Relaxed structures: amorphous Si40Al31Hf29 oxynitride with 26% N

A learned potential made each cell by melting and quenching, and DFT then relaxed it at 0 K.

A cell of the glass, with its volume free (Al12Hf11N16O46Si15), relaxed in r2SCAN+rVV10:
100
Lattice="10.7587 0 0 0 10.7587 0 0 0 10.7587" pbc="T T T"
O 3.236 6.069 0.128
O 4.425 1.046 0.153
N 7.876 5.795 0.223
O 3.093 3.219 0.277
O 9.113 10.465 0.346
N 10.456 7.112 0.352
Hf 0.396 0.214 0.516
O 10.579 2.017 0.482
O 6.804 2.451 0.467
Si 6.335 6.343 0.601
O 5.518 4.942 0.886
Si 9.352 6.032 1.045
Si 7.596 10.059 0.993
N 10.394 4.602 1.14
Al 5.602 1.632 1.346
Hf 3.629 4.574 1.618
N 6.113 10.629 1.738
O 1.796 5.531 1.986
O 8.089 8.875 1.995
O 6.258 7.081 2.087
O 0.949 0.001 2.361
O 4.744 2.731 2.499
O 1.869 3.196 2.608
N 8.951 6.459 2.687
Si 0.785 4.45 2.834
Si 7.699 7.568 2.848
O 7.385 4.344 3.114
Al 5.779 3.887 3.499
Al 5.431 10.158 3.464
Si 8.707 5.04 3.647
N 4.511 5.252 3.625
Al 5.23 6.984 3.651
O 4.5 8.576 3.675
Hf 2.824 1.845 3.76
N 10.151 4.235 3.821
O 3.855 0.14 3.888
Si 0.547 10.479 3.953
O 9.711 10.287 4.119
N 6.92 7.536 4.344
O 1.569 5.032 4.357
O 1.325 9.137 4.441
N 6.641 0.097 4.673
N 1.202 1.061 4.781
O 6.067 2.913 4.871
Hf 3.134 9.2 5.246
O 8.579 5.613 5.289
Hf 3.249 5.018 5.44
Si 6.639 1.573 5.468
N 3.128 2.62 5.609
Hf 8.401 10.204 5.591
Hf 10.75 5.09 5.686
Si 7.634 6.955 5.751
N 3.303 7.028 5.88
O 8.181 1.674 6.07
O 8.706 8.15 6.114
Si 1.999 1.359 6.27
O 0.206 6.918 6.382
O 4.953 9.057 6.38
N 2.916 0.039 6.815
O 5.627 1.409 6.818
O 4.831 4.314 6.772
N 6.413 6.474 6.854
Al 4.332 2.606 7.016
Al 4.772 7.437 6.985
Al 10.383 8.487 6.973
O 10.126 3.737 7.143
N 1.752 4.901 7.052
O 9.845 10.203 7.058
Al 1.905 6.895 7.335
Al 5.467 10.448 7.288
O 1.459 8.715 7.371
O 1.235 2.123 7.498
Al 8.702 2.678 7.539
O 7.191 10.075 7.456
Si 6.141 4.942 7.56
O 7.321 3.805 7.739
Si 0.927 3.683 7.916
O 3.637 7.551 8.385
O 3.825 2.415 8.647
O 8.84 1.349 8.653
O 9.618 8.282 8.674
Hf 2.61 9.844 8.683
Hf 8.582 10.244 8.827
O 4.663 10.292 8.81
O 5.685 5.04 9.098
O 1.172 6.93 9.082
N 0.814 3.975 9.561
O 8.988 3.607 9.707
Si 0.035 7.956 9.741
O 0.775 9.423 9.933
O 2.084 0.805 9.959
Si 3.3 1.948 10.073
Hf 7.105 4.008 10.129
Al 3.984 7.434 10.112
O 6.92 9.867 10.241
O 5.677 7.444 10.413
Al 5.079 10.101 10.548
Si 10.318 3.454 10.597
O 3.57 9.079 10.614
Hf 1.241 5.654 10.724

A cell of the glass, with its volume free (Al12Hf11N16O46Si15), relaxed in r2SCAN+rVV10:
100
Lattice="10.7921 0 0 0 10.7921 0 0 0 10.7921" pbc="T T T"
O 0.547 2.946 0.002
Hf 9.976 6.634 0.399
O 3.334 3.287 0.472
Si 5.576 8.526 0.614
O 7.876 6.482 0.655
O 9.187 0.932 0.837
O 3.903 8.296 0.795
O 1.04 7.923 0.935
O 5.903 10.058 0.87
Si 0.271 3.57 1.504
N 10.158 4.992 1.561
N 3.523 5.794 1.581
O 9.61 8.128 1.936
O 6.109 4.786 2.04
Si 7.017 6.178 2.016
Si 0.293 8.864 2.031
O 0.363 10.437 1.95
N 5.845 7.527 2.085
Si 4.061 7.261 2.17
O 1.658 3.784 2.263
Al 9.941 0.847 2.43
O 10.248 2.617 2.579
Si 2.899 4.682 2.689
O 5.834 1.799 3.059
O 8.375 0.582 3.265
N 8.078 6.248 3.316
O 3.947 3.605 3.438
Al 5.776 3.572 3.413
Hf 9.252 4.511 3.407
O 3.565 7.976 3.497
O 7.709 3.205 3.588
O 0.637 8.34 3.564
Si 7.263 1.629 3.732
O 2.484 5.533 3.988
Hf 6.315 8.532 4.044
Hf 9.477 7.588 4.081
O 10.432 0.35 4.52
Al 2.162 8.494 4.488
N 8.169 9.053 4.522
O 1.663 2.047 4.637
N 10.525 5.563 4.605
N 2.441 10.303 4.626
Al 3.233 2.721 4.876
O 5.212 9.893 4.851
Si 1.18 0.576 5.109
Al 8.742 10.693 5.117
O 7.282 1.168 5.347
O 5.794 3.631 5.324
O 6.063 7.119 5.333
Si 3.897 10.624 5.446
O 4.321 1.447 5.454
Hf 1.6 5.533 5.694
O 8.386 4.726 5.766
N 1.784 7.541 6.014
Si 9.676 5.614 6.095
O 2.834 3.79 6.237
O 9.506 7.254 6.282
Al 5.982 1.979 6.394
Al 6.832 4.487 6.48
N 0.996 0.399 6.838
Si 6.089 7.412 6.925
O 3.601 10.089 6.973
O 9.139 10.585 6.977
N 10.779 5.243 7.3
O 10.045 2.467 7.375
Al 2.979 7.523 7.397
O 4.646 7.708 7.445
Si 10.328 0.887 7.509
O 6.99 3.102 7.525
O 6.645 5.941 7.502
O 2.687 5.74 7.601
O 7.151 8.423 7.578
O 5.336 1.114 7.764
Si 3 4.15 7.852
Hf 0.106 7.246 8.112
Hf 2.254 10.443 8.282
Al 8.354 9.431 8.363
O 1.697 3.542 8.703
N 4.315 3.561 8.662
Hf 10.412 3.833 8.848
N 1.97 8.352 8.77
Si 4.608 1.876 8.999
O 10.499 0.589 9.154
N 9.299 7.939 9.166
Al 7.106 3.103 9.302
N 3.097 1.102 9.428
Hf 7.515 6.543 9.356
O 9.181 5.302 9.529
N 7.892 10.752 9.516
O 8.792 2.588 9.671
O 3.941 6.056 9.793
O 0.749 6.154 9.844
O 6.649 4.72 9.889
Si 9.123 0.971 10.057
O 6.155 7.862 10.094
N 5.847 2.074 10.22
Al 2.231 2.558 10.17
Hf 2.457 7.14 10.391
Al 6.535 0.45 10.584
Hf 4.729 4.488 10.679

A cell of the glass, with its volume free (Al12Hf11N16O46Si15), relaxed in r2SCAN+rVV10:
100
Lattice="10.8145 0 0 0 10.8145 0 0 0 10.8145" pbc="T T T"
O 9.429 6.943 0.23
O 1.289 2.722 0.341
Al 7.105 4.107 0.274
O 8.922 4.042 0.447
O 6.957 2.044 0.507
Si 6.773 9.664 0.693
O 3.396 1.528 0.788
Al 5.125 2.208 0.886
O 7.057 8.108 1.033
O 2.822 9.616 1.02
N 5.187 10.188 1.012
Si 1.669 8.445 1.208
O 0.13 9.194 1.206
O 5.62 3.917 1.33
Al 9.33 5.544 1.397
Si 7.995 1.367 1.574
Si 2.163 2.26 1.603
N 7.941 10.525 1.628
N 9.652 1.817 1.845
O 2.669 3.529 2.424
O 10.682 5.617 2.426
Hf 3.947 10.8 2.546
O 1.829 1.011 2.588
N 7.988 4.889 2.614
O 1.916 7.635 2.558
N 5.086 1.644 2.792
Hf 9.732 10.257 2.808
O 7.539 2.201 3.018
Al 9.084 3.247 2.993
Hf 6.034 3.724 3.322
Al 1.059 6.371 3.423
O 10.005 8.543 3.694
O 5.331 9.869 3.809
Si 2.688 3.795 4.042
Hf 6.466 0.763 4.267
O 1.859 5.105 4.257
Si 8.215 5.298 4.283
O 8.266 10.622 4.297
O 10.8 0.343 4.404
Al 1.645 0.885 4.382
O 4.277 4.232 4.427
O 2.782 10.309 4.459
N 9.147 3.922 4.668
O 6.6 5.274 4.767
O 8.803 6.647 4.893
N 2.501 2.398 4.966
O 4.292 7.461 5.032
O 6.124 2.595 5.072
O 0.698 7.075 5.15
Si 9.977 7.742 5.112
Hf 4.261 9.376 5.417
Hf 4.883 5.825 5.831
O 5.067 0.49 5.868
Hf 9.419 0.021 6.046
Hf 4.298 2.387 6.008
Si 9.177 3.332 6.239
O 8.594 1.824 6.266
N 9.731 8.608 6.474
O 3.044 5.479 6.613
O 10.734 3.223 6.738
Al 1.616 6.602 6.692
O 8.343 4.453 7.12
O 0.062 0.272 7.413
O 5.02 9.328 7.358
N 4.962 3.837 7.5
O 5.675 6.634 7.514
N 8.076 10.185 7.529
O 3.472 1.365 7.637
O 0.57 5.616 7.642
O 2.318 7.771 7.815
Si 8.805 8.695 7.859
Al 4.783 0.168 7.978
Si 0.522 4.06 7.98
Al 3.382 4.637 8.159
Hf 7.16 5.464 8.295
N 6.214 1.25 8.364
O 2.051 3.437 8.379
N 7.852 7.487 8.626
Al 5.825 8.311 8.621
Si 5.69 2.795 8.703
Si 10.376 0.077 8.922
Si 7.522 0.252 8.883
O 10.432 3.773 9.249
O 10.024 9.19 9.169
O 6.908 3.659 9.337
Si 2.832 7.347 9.348
O 3.218 5.772 9.402
Hf 2.623 1.678 9.513
O 3.739 10.734 9.53
N 9.024 0.94 9.559
O 0.799 0.71 9.808
N 4.311 8.16 9.803
N 6.801 9.764 9.782
O 4.54 2.684 9.91
O 7.029 5.755 10.375
Al 7.771 7.318 10.507
N 1.563 7.716 10.489
Al 10.615 8.142 10.505
Hf 10.105 2.43 10.613
Si 4.104 9.579 10.676

A cell of the glass, with its volume free (Al11Hf11N17O45Si16), relaxed in r2SCAN+rVV10:
100
Lattice="10.8401 0 0 0 10.8401 0 0 0 10.8401" pbc="T T T"
O 1.792 4.548 0.018
O 9.322 4.986 0.208
O 8.073 9.796 0.16
O 10.819 1.125 0.299
Si 4.433 10.126 0.291
O 5.373 0.549 0.79
O 4.579 3.196 0.78
O 6.995 4.255 0.946
Hf 5.213 4.981 1.057
N 1.227 7.141 1.228
Si 0.152 8.423 1.169
Si 8.521 4.287 1.404
Al 1.476 5.329 1.494
N 3.368 9.577 1.47
O 3.05 1.4 1.636
Si 4.621 1.78 1.572
O 9.056 2.73 1.592
Si 10.126 1.53 1.709
O 3.861 6.403 1.713
Al 2.853 7.866 1.697
Si 8.445 9.647 1.7
O 0.707 9.776 1.92
N 9.448 8.314 2.044
O 9.025 0.341 2.104
O 0.272 4.436 2.485
Hf 2.144 0.057 2.72
O 2.626 4.458 2.731
O 0.465 1.691 2.804
O 7.256 9.733 2.826
N 8.549 5.039 2.915
N 5.483 1.837 3.094
N 5.582 5.059 3.381
O 2.744 7.706 3.549
Hf 7.39 0.908 3.608
Si 10.077 5.089 3.565
Si 9.477 7.813 3.71
Hf 3.657 5.784 3.784
O 5.267 8.115 3.844
Hf 1.395 3.267 4.035
Al 7.222 5.695 3.993
Al 5.866 3.384 4.058
N 10.647 6.636 4.06
O 2.729 1.729 4.15
N 7.928 7.351 4.296
Al 6.776 8.834 4.329
O 3.474 10.146 4.317
Si 3.838 8.571 4.409
O 7.507 2.78 4.473
O 9.112 0.772 4.641
O 9.8 9.084 4.702
O 0.966 10.767 4.882
Hf 4.443 1.075 4.967
N 10.361 4.128 4.971
Si 10.219 10.561 5.097
N 6.236 10.717 5.088
N 2.402 4.906 5.294
O 4.815 3.071 5.427
Al 8.683 3.562 5.613
Hf 0.557 5.986 5.844
O 3.777 7.823 5.824
N 7.464 5.077 5.873
O 1.493 2.556 6.226
O 7.264 8.725 6.162
Al 7.98 7.048 6.26
Hf 3.224 3.508 6.702
Si 6.572 10.104 6.683
O 10.227 0.045 6.753
Hf 1.618 0.643 6.779
O 9.585 6.594 6.868
N 3.726 1.169 7.028
O 8.996 2.463 6.951
N 1.144 7.496 7.12
Al 2.819 8.048 7.239
O 7.584 0.28 7.423
Si 9.015 0.97 7.445
Si 6.81 5.06 7.482
O 2.687 9.776 7.545
O 5.2 4.656 7.647
O 6.852 6.731 7.771
N 5.373 9.667 7.799
Si 4.009 10.666 8.111
N 2.569 4.478 8.383
O 3.825 7.218 8.438
Hf 10.512 7.518 8.437
O 8.965 8.789 8.397
O 7.884 4.459 8.54
O 1.172 0.88 8.696
Al 4.057 5.448 8.804
O 0.011 5.607 9.039
Hf 5.628 7.902 8.999
O 9.467 0.74 9.066
N 10.78 3.205 9.282
Si 1.194 4.393 9.387
Al 9.405 4.454 9.402
Si 0.052 1.586 9.588
Al 9.234 9.811 9.746
O 3.801 10.747 9.712
O 5.188 5.932 10.081
O 10.61 8.796 10.387
O 5.393 8.871 10.644

A cell of the glass, with its volume free (Al12Hf11N16O46Si15), relaxed in r2SCAN+rVV10:
100
Lattice="10.6617 0 0 0 10.6617 0 0 0 10.6617" pbc="T T T"
Si 10.026 2.495 0.147
O 10.121 0.842 0.198
N 6.111 5.754 0.399
O 3.44 6.236 0.402
Al 8.693 10.438 0.379
Si 6.396 1.895 0.48
Hf 1.78 4.259 0.472
Hf 5.542 7.784 0.891
N 3.794 3.393 1.049
O 9.86 7.121 1.013
Hf 3.738 10.421 1.118
N 5.534 0.692 1.31
O 1.542 10.498 1.294
O 7.066 9.163 1.382
O 6.672 3.072 1.623
O 9.882 2.963 1.76
Hf 2.232 7.344 1.799
O 9.623 9.59 1.801
Hf 5.381 4.745 2.039
O 1.373 5.453 2.092
N 3.826 8.565 2.129
Si 6.552 10.424 2.302
O 1.631 2.879 2.431
Si 9.823 7.996 2.372
Si 3.304 2.693 2.512
Si 0.454 10.187 2.465
O 5.511 6.722 2.675
O 7.758 0.795 2.751
O 3.471 1.112 2.914
Si 0.136 2.498 3.056
N 0.741 8.547 3.098
N 10.634 0.838 3.428
Al 7.132 2.673 3.362
O 8.869 7.348 3.445
O 2.993 6.541 3.553
O 5.77 9.899 3.622
N 3.784 3.828 3.666
O 6.592 4.39 3.675
Hf 4.448 7.884 4.03
Al 8.898 0.728 4.116
Hf 1.882 4.849 4.12
Al 4.619 0.564 4.221
O 5.766 1.945 4.21
O 0.149 3.529 4.362
O 8.553 2.44 4.481
O 0.543 6.269 4.734
O 3.674 9.792 4.691
Al 9.45 6.582 4.931
Al 1.086 7.956 5.043
O 8.4 10.026 5.01
Al 4.647 3.098 5.117
Al 6.675 5.229 5.262
O 5.468 6.612 5.388
N 8.453 5.29 5.6
O 3.908 1.498 5.691
Al 9.318 3.67 5.692
N 2.895 7.691 5.807
O 10.067 8.125 5.776
Si 3.029 9.357 6.105
O 1.42 9.782 6.091
N 2.591 4.563 6.154
Si 9.072 9.345 6.282
N 5.531 4.134 6.359
Hf 3.955 5.95 6.669
O 1.125 1.649 6.992
O 9.857 10.507 7.075
Si 4.266 0.958 7.236
O 8.308 2.937 7.151
O 10.494 4.111 7.278
O 8.065 8.557 7.276
Si 0.773 0.114 7.36
O 5.872 1.184 7.362
N 3.793 10.002 7.435
Hf 1.73 3.429 7.675
Hf 6.453 3.007 7.793
O 3.583 2.156 8.129
Al 9.091 4.07 8.355
O 2.957 6.881 8.42
O 7.479 4.882 8.622
O 5.076 5.814 8.654
Si 8.383 8.19 8.823
N 1.277 10.266 8.87
O 9.68 7.186 8.984
Hf 2.827 8.887 9.026
N 2.967 4.279 9.289
O 7.031 7.441 9.366
Si 3.601 5.801 9.496
Si 6.549 5.88 9.483
O 8.708 9.431 9.702
O 5.674 2.618 9.82
Al 3.836 2.643 9.909
O 9.024 3.333 9.909
O 0.523 5.441 10.068
N 0.954 2.653 10.171
Al 1.268 0.773 10.291
Si 0.021 6.947 10.257
N 4.296 8.992 10.316
O 3.104 1.052 10.394
O 1.345 7.898 10.526
O 7.707 1.155 10.654

A cell of the glass, with its volume free (Al12Hf11N16O46Si15), relaxed in r2SCAN+rVV10:
100
Lattice="10.616 0 0 0 10.616 0 0 0 10.616" pbc="T T T"
O 8.828 2.407 0.032
Hf 7.039 0.949 0.106
Al 10.259 1.103 0.235
O 0.706 2.611 0.23
Hf 10.087 4.299 0.228
O 2.879 9.043 0.276
O 8.899 10.492 0.387
Hf 9.189 8.43 0.539
Al 5.501 4.39 0.587
O 8.945 5.907 0.741
O 6.103 9.964 0.715
Hf 2.55 2.206 0.853
Al 1.491 7.901 1.144
O 2.639 6.478 1.181
O 0.959 0.524 1.523
O 6.114 1.876 1.688
Al 3.627 9.453 1.747
O 3.799 0.637 1.926
O 10.498 7.801 2.027
Al 6.297 8.839 2.038
N 7.93 8.201 2.115
O 4.702 8.107 2.174
N 5.133 5.093 2.307
Al 3.92 6.452 2.426
O 2.14 3.281 2.527
Si 5.164 1.119 2.732
N 2.069 8.967 2.725
O 10.365 4.496 2.813
Si 1.141 10.407 2.971
O 7.617 4.612 3.053
O 5.762 10.258 3.345
Si 0.92 3.468 3.547
O 7.923 0.818 3.637
O 0.024 2.139 3.61
Si 6.167 5.193 3.622
O 10.275 10.099 3.647
Hf 9.24 8.103 3.65
Si 9.04 4.793 3.787
O 2.846 6.587 3.796
O 4.764 1.937 4.065
Si 2.065 7.917 4.139
O 2.005 0.543 4.168
Al 9.526 1.022 4.198
O 6.19 6.736 4.247
O 9.037 6.26 4.477
Si 7.014 10.426 4.519
O 0.508 7.79 4.755
N 7.642 8.921 4.887
O 1.383 4.004 5.03
O 9.109 3.882 5.129
O 5.931 4.428 5.075
N 2.626 8.804 5.449
Si 6.632 7.663 5.53
Si 2.46 10.464 5.575
Si 4.838 1.532 5.658
N 6.402 0.72 5.874
O 9.225 1.055 5.922
O 5.341 8.416 6.241
N 3.808 0.409 6.311
Al 0.725 8.543 6.395
O 3.696 6.401 6.481
Al 7.752 1.743 6.647
Si 5.843 3.976 6.626
Si 1.204 4.185 6.643
O 1.049 10.437 6.569
Hf 8.741 5.117 6.703
N 4.777 2.709 6.824
N 7.537 6.828 6.766
Al 3.449 8.042 6.918
O 0.156 5.423 6.98
N 7.397 3.495 7.138
O 9.747 8.385 7.216
O 0.519 2.844 7.271
O 2.582 4.312 7.505
Hf 5.479 10.052 7.532
Hf 10.413 1.112 7.586
Si 3.719 5.493 7.765
N 1.682 7.949 7.83
Si 8.223 8.063 7.78
O 5.225 4.856 7.875
O 7.324 9.386 7.948
O 8.497 1.529 8.296
O 3.873 9.17 8.279
Hf 0.263 6.864 8.846
Hf 4.482 2.463 8.931
O 5.774 0.841 9.015
Al 7.905 3.147 9.018
N 8.836 4.738 9.041
O 3.496 6.201 9.17
Hf 1.991 9.535 9.229
O 0.421 0.382 9.331
N 8.556 7.423 9.341
O 3.079 1.244 9.67
O 6.331 3.029 9.982
N 0.923 5.302 9.99
Si 7.984 5.932 10.005
N 0.526 8.332 10.227
Al 2.686 5.331 10.434
O 6.462 5.652 10.4
N 3.77 3.741 10.605
